Relaxed crystal structures

YGe2 (Cmmm), relaxed in PBEsol:
{"group": "Cmmm", "cell": {"a": 4.087, "b": 30.785, "c": 3.931}, "sites": [["Y", "4i", 0, 0.4288, 0], ["Y", "4j", 0, 0.3129, 0.5], ["Ge", "2a", 0, 0, 0], ["Ge", "2c", 0.5, 0, 0.5], ["Ge", "4i", 0, 0.1468, 0], ["Ge", "4i", 0, 0.2277, 0], ["Ge", "4j", 0, 0.094, 0.5]]}
